Relaxed structures: Im-3m Li(111) on Pm-3m YbPd(111)

1 cell of Li(111) on 1 of YbPd(111), with [1-10] along [10-1]; the film is strained by −2.4% and −2.4% in the plane and +1.5% along its normal. The learned potential PET-MAD placed the film on the substrate, for up to three pairs of terminations. DFT then relaxed up to 6 Å on each side of the interface, with the rest of the substrate held and the rest of the film rigid, and the same atoms of each slab alone.

The interface (Li12Pd6Yb6), relaxed in r2SCAN+rVV10:
24
Lattice="4.794 0 0 -2.397 4.1517 0 0 0 38.4" pbc="T T F"
Yb 0.001 0 7.577
Pd 0 2.765 8.822
Yb 2.399 1.382 9.758
Pd 0 0 10.695
Yb 0.002 2.768 11.826
Pd 2.396 1.385 12.802
Yb 0.004 0.003 13.804
Pd 0.014 2.769 14.834
Yb 2.415 1.387 15.83
Pd 0.023 0.005 16.814
Yb 0.035 2.773 17.837
Pd 2.445 1.395 18.83
Li -2.245 4.143 19.535
Li 0.376 2.705 20.786
Li 2.746 1.34 21.438
Li -1.986 4.106 22.72
Li 0.439 2.722 23.758
Li 2.867 1.332 24.686
Li -1.898 4.092 25.862
Li 0.502 2.71 26.755
Li 2.901 1.33 27.881
Li -1.893 4.098 28.912
Li 0.505 2.717 29.614
Li 2.902 1.334 30.967

The strained slab of Im-3m Li(111) alone (Li12), relaxed in r2SCAN+rVV10:
12
Lattice="4.794 0 0 -2.397 4.1517 0 0 0 25.6" pbc="T T F"
Li -1.9 4.118 7.038
Li 0.502 2.731 8.322
Li 2.894 1.351 9.057
Li -1.903 4.121 10.17
Li 0.499 2.736 11.266
Li 2.899 1.352 12.207
Li -1.896 4.121 13.328
Li 0.504 2.74 14.221
Li 2.903 1.359 15.347
Li -1.891 4.127 16.378
Li 0.507 2.746 17.08
Li 2.904 1.363 18.433

The interface (Li12Pd6Yb6), relaxed in r2SCAN+rVV10:
24
Lattice="4.794 0 0 -2.397 4.1517 0 0 0 38.4" pbc="T T F"
Pd 0.01 2.768 7.505
Yb 2.406 1.382 7.82
Pd -2.394 4.149 8.995
Yb 0.004 2.765 10.185
Pd 2.399 1.381 11.111
Yb -2.395 4.15 12.143
Pd -0.003 2.769 13.201
Yb 2.391 1.388 14.152
Pd 4.788 0.004 15.192
Yb -0.008 2.773 16.194
Pd 2.391 1.389 17.147
Yb -0.001 0.001 18.23
Li 2.407 1.378 19.831
Li 0.014 2.758 20.661
Li -2.373 4.134 21.755
Li 2.429 1.36 22.801
Li 0.032 2.743 23.741
Li -2.365 4.126 24.834
Li 2.429 1.358 25.893
Li 0.031 2.745 26.785
Li -2.368 4.132 27.912
Li 2.426 1.365 28.943
Li 0.027 2.752 29.644
Li -2.371 4.136 30.998
